Relaxed surfaces of SbZn3Rh4 (Im-3m)

Miller indices refer to the conventional cell with roughly a = 6.1 Å. A slab's termination, or an adsorbate's site, needn't be the most stable one. Unless it was free, the lattice is the bulk crystal's, which may come from another functional.

A (110) slab (12 Rh, 3 Sb and 9 Zn atoms), relaxed in r2SCAN with the first 8 atoms held:
24
Lattice="5.2787 0 0 -1.7596 4.9768 0 0 0 25.1151" pbc="T T F"
Rh 0.88 1.244 11.48
Zn 3.519 1.244 11.48
Zn 0 3.733 11.48
Rh 2.639 3.733 11.48
Sb 0 0 13.635
Rh 2.639 0 13.635
Rh -0.88 2.488 13.635
Zn 1.76 2.488 13.635
Zn 3.557 1.217 7.116
Zn -0.038 3.76 7.116
Rh 0.876 1.239 7.288
Rh 2.643 3.738 7.288
Rh 2.639 0 9.341
Rh -0.88 2.488 9.341
Sb 1.76 2.488 9.316
Zn 0 0 9.351
Zn 3.511 1.25 15.761
Rh 0.896 1.267 15.772
Zn 0.008 3.727 15.761
Rh 2.623 3.71 15.772
Rh 2.639 0 17.789
Rh -0.88 2.488 17.789
Zn 0 0 17.89
Sb 1.76 2.488 18.215

A (211) slab (20 Rh, 5 Sb and 15 Zn atoms), relaxed in r2SCAN:
40
Lattice="5.2787 0 0 0 8.6201 0 0 0 26.782" pbc="T T F"
Zn 0.054 2.226 7.332
Rh 2.686 2.178 7.465
Sb 3.484 8.477 8.2
Zn 3.521 4.38 8.364
Rh 0.819 0.053 8.533
Rh 0.893 4.274 8.533
Zn 1.761 6.476 9.566
Rh 4.405 6.477 9.645
Rh 4.347 2.123 9.744
Zn 1.734 2.13 9.755
Rh 2.635 4.337 10.918
Sb 5.26 4.308 10.893
Rh 2.646 8.588 10.874
Zn 5.254 8.61 10.915
Zn 3.531 6.476 12.128
Rh 0.862 2.157 12.173
Zn 3.499 2.156 12.152
Rh 0.893 6.459 12.151
Zn 1.76 4.313 13.391
Rh 4.399 4.335 13.391
Sb 1.76 8.612 13.391
Rh 4.399 8.614 13.391
Zn 0.02 2.156 14.63
Rh 2.657 2.157 14.609
Rh 2.626 6.459 14.631
Zn 5.266 6.476 14.654
Rh 0.884 4.337 15.864
Sb 3.538 4.308 15.889
Rh 0.873 8.588 15.908
Zn 3.544 8.61 15.867
Zn 1.785 2.13 17.027
Rh 4.451 2.123 17.038
Rh 4.393 6.477 17.137
Zn 1.758 6.476 17.216
Rh 2.701 0.053 18.249
Rh 2.626 4.274 18.249
Zn 5.277 4.38 18.418
Sb 0.035 8.477 18.582
Rh 0.834 2.178 19.317
Zn 3.465 2.226 19.45

A (321) slab (28 Rh, 7 Sb and 21 Zn atoms), relaxed in r2SCAN with the first 20 atoms held:
56
Lattice="5.2787 0 0 -1.7596 13.1674 0 0 0 25.7433" pbc="T T F"
Zn 1.76 0.941 11.243
Rh 4.399 0.941 11.243
Rh 0.88 7.524 11.243
Sb 3.519 7.524 11.243
Zn 1.76 5.173 12.057
Rh 4.399 5.173 12.057
Rh 0.88 11.757 12.057
Zn 3.519 11.757 12.057
Sb 0 2.822 12.872
Rh 2.639 2.822 12.872
Rh -0.88 9.405 12.872
Zn 1.76 9.405 12.872
Rh 0.88 0.47 13.686
Zn 3.519 0.47 13.686
Zn 0 7.054 13.686
Rh 2.639 7.054 13.686
Rh 0.88 4.703 14.501
Zn 3.519 4.703 14.501
Sb 0 11.286 14.501
Rh 2.639 11.286 14.501
Zn -0.05 12.652 7.239
Rh 2.652 12.616 7.347
Sb 1.769 3.804 7.879
Zn 3.531 10.27 7.953
Rh 0.846 10.345 8.119
Rh 4.404 3.73 8.19
Zn 0.003 1.42 8.733
Zn 1.695 7.988 8.728
Rh 2.596 1.424 8.795
Rh -0.933 8.042 8.893
Zn 0.015 5.693 9.526
Rh 2.621 5.649 9.61
Sb 1.741 12.225 9.627
Rh -0.895 12.239 9.675
Rh 0.862 3.304 10.41
Zn 3.459 3.287 10.456
Zn -0.022 9.875 10.461
Rh 2.617 9.882 10.454
Zn 1.778 2.33 15.275
Rh 4.396 2.335 15.31
Rh 0.9 8.918 15.264
Zn 3.537 8.904 15.268
Zn 0.003 0.033 16.076
Rh 2.671 0.026 16.069
Rh -0.795 6.548 16.098
Sb 1.809 6.531 16.373
Rh 2.654 4.136 16.817
Zn 0 4.204 16.939
Rh -0.921 10.842 16.869
Zn 1.701 10.827 17.059
Rh 0.929 1.878 17.612
Rh 2.633 8.581 17.569
Zn -0.067 8.592 17.652
Sb 3.554 1.997 18.027
Rh 2.599 12.773 18.347
Zn -0.082 12.663 18.409
